Relaxed structures: P63/mmc MoS2(0001) on I4/mmm BaO2(001)

5 cells of MoS2(0001) on 3 of BaO2(001), with [1-100] along [110]; the film is strained by +1.3% and −2.5% in the plane and +1.0% along its normal. The learned potential PET-MAD placed the film on the substrate, for up to three pairs of terminations. DFT then relaxed up to 6 Å on each side of the interface, with the rest of the substrate held and the rest of the film rigid, and the same atoms of each slab alone.

The interface (18 Ba, 20 Mo, 36 O and 40 S atoms), relaxed in r2SCAN+rVV10:
114
Lattice="3.7904 3.7904 0 -7.5807 3.7904 0 0 0 56" pbc="T T F"
O -3.794 3.781 6.565
O -0.004 3.781 6.565
O -3.794 7.572 6.565
Ba -1.901 1.881 7.324
Ba -5.691 5.672 7.324
Ba -1.901 5.672 7.324
O -3.797 3.783 8.059
O -0.006 3.783 8.059
O -3.797 7.573 8.059
O -1.898 1.897 9.962
O 1.892 1.897 9.962
O -1.898 5.687 9.962
Ba -3.794 3.784 10.704
Ba -0.003 3.784 10.704
Ba -3.794 7.574 10.704
O -1.895 1.895 11.441
O 1.895 1.895 11.441
O -1.895 5.686 11.441
O 0 0 13.357
O -3.79 3.79 13.357
O 0 3.79 13.357
Ba -1.895 1.895 14.102
Ba 1.895 1.895 14.102
Ba -1.895 5.686 14.102
O 0 0 14.847
O -3.79 3.79 14.847
O 0 3.79 14.847
O -1.895 1.895 16.764
O 1.895 1.895 16.764
O -1.895 5.686 16.764
Ba 0 0 17.509
Ba -3.79 3.79 17.509
Ba 0 3.79 17.509
O -1.895 1.895 18.254
O 1.895 1.895 18.254
O -1.895 5.686 18.254
O 0 0 20.17
O -3.79 3.79 20.17
O 0 3.79 20.17
Ba -1.895 1.896 20.912
Ba 1.896 1.897 20.912
Ba -1.895 5.686 20.912
O 0.003 0.004 21.649
O -3.791 3.79 21.649
O 0 3.792 21.649
O -1.895 1.9 23.562
O 1.91 1.912 23.558
O -1.898 5.684 23.564
Ba 0.004 0.006 24.3
Ba -3.789 3.793 24.3
Ba 0.001 3.794 24.3
O -1.893 1.901 25.048
O 1.892 1.895 25.043
O -1.89 5.691 25.049
S 0.928 1.075 27.738
S -4.369 2.599 27.736
S -1.336 3.356 27.734
S 1.694 4.106 27.734
S -3.619 5.631 27.733
Mo -0.828 1.592 29.296
Mo 2.204 2.349 29.296
Mo -6.134 3.108 29.297
Mo -3.098 3.871 29.296
Mo -0.065 4.627 29.297
S 0.932 1.077 30.858
S -4.371 2.597 30.857
S -1.339 3.355 30.857
S 1.692 4.11 30.858
S -3.615 5.627 30.858
S -0.809 1.613 33.972
S 2.223 2.371 33.972
S -6.116 3.129 33.972
S -3.083 3.887 33.972
S -0.051 4.645 33.972
Mo 0.951 1.099 35.534
Mo -4.355 2.615 35.534
Mo -1.323 3.373 35.534
Mo 1.709 4.131 35.534
Mo -3.597 5.647 35.534
S -0.81 1.612 37.096
S 2.222 2.37 37.096
S -6.116 3.129 37.096
S -3.084 3.887 37.096
S -0.052 4.645 37.096
S 0.955 1.103 40.233
S -4.352 2.619 40.233
S -1.319 3.377 40.233
S 1.713 4.135 40.233
S -3.594 5.651 40.233
Mo -0.805 1.617 41.794
Mo 2.227 2.374 41.794
Mo -6.112 3.133 41.794
Mo -3.08 3.891 41.794
Mo -0.047 4.649 41.794
S 0.956 1.103 43.354
S -4.351 2.619 43.354
S -1.318 3.377 43.354
S 1.714 4.135 43.354
S -3.593 5.651 43.354
S -0.805 1.619 46.4
S 2.227 2.377 46.4
S -6.112 3.135 46.4
S -3.079 3.893 46.4
S -0.047 4.651 46.4
Mo 0.955 1.103 47.961
Mo -4.351 2.619 47.961
Mo -1.319 3.377 47.961
Mo 1.713 4.135 47.961
Mo -3.593 5.651 47.961
S -0.805 1.617 49.522
S 2.227 2.375 49.522
S -6.112 3.133 49.522
S -3.08 3.891 49.522
S -0.047 4.649 49.522

The strained slab of P63/mmc MoS2(0001) alone (20 Mo and 40 S atoms), relaxed in r2SCAN+rVV10:
60
Lattice="3.7904 3.7904 0 -7.5807 3.7904 0 0 0 35.84" pbc="T T F"
S 0.959 1.105 7.063
S -4.348 2.622 7.064
S -1.315 3.38 7.063
S 1.717 4.138 7.064
S -3.589 5.655 7.063
Mo -0.803 1.618 8.623
Mo 2.229 2.376 8.622
Mo -6.11 3.134 8.623
Mo -3.078 3.892 8.623
Mo -0.045 4.65 8.623
S 0.956 1.105 10.183
S -4.35 2.621 10.182
S -1.318 3.38 10.182
S 1.715 4.137 10.183
S -3.592 5.653 10.182
S -0.799 1.621 13.227
S 2.233 2.379 13.227
S -6.105 3.138 13.227
S -3.073 3.896 13.227
S -0.041 4.654 13.227
Mo 0.962 1.107 14.789
Mo -4.345 2.623 14.789
Mo -1.313 3.381 14.789
Mo 1.72 4.139 14.789
Mo -3.587 5.656 14.789
S -0.8 1.621 16.351
S 2.232 2.379 16.351
S -6.106 3.137 16.351
S -3.074 3.895 16.351
S -0.042 4.653 16.351
S 0.965 1.111 19.488
S -4.342 2.627 19.488
S -1.309 3.385 19.488
S 1.723 4.143 19.488
S -3.584 5.659 19.488
Mo -0.795 1.625 21.049
Mo 2.237 2.383 21.049
Mo -6.102 3.141 21.049
Mo -3.069 3.899 21.049
Mo -0.037 4.657 21.049
S 0.966 1.111 22.61
S -4.34 2.627 22.61
S -1.308 3.385 22.61
S 1.724 4.143 22.61
S -3.582 5.66 22.61
S -0.795 1.627 25.655
S 2.237 2.385 25.655
S -6.101 3.143 25.655
S -3.069 3.901 25.655
S -0.037 4.66 25.655
Mo 0.965 1.111 27.216
Mo -4.341 2.627 27.216
Mo -1.309 3.385 27.216
Mo 1.724 4.143 27.216
Mo -3.583 5.66 27.216
S -0.795 1.625 28.777
S 2.237 2.383 28.777
S -6.102 3.141 28.777
S -3.07 3.899 28.777
S -0.037 4.657 28.777
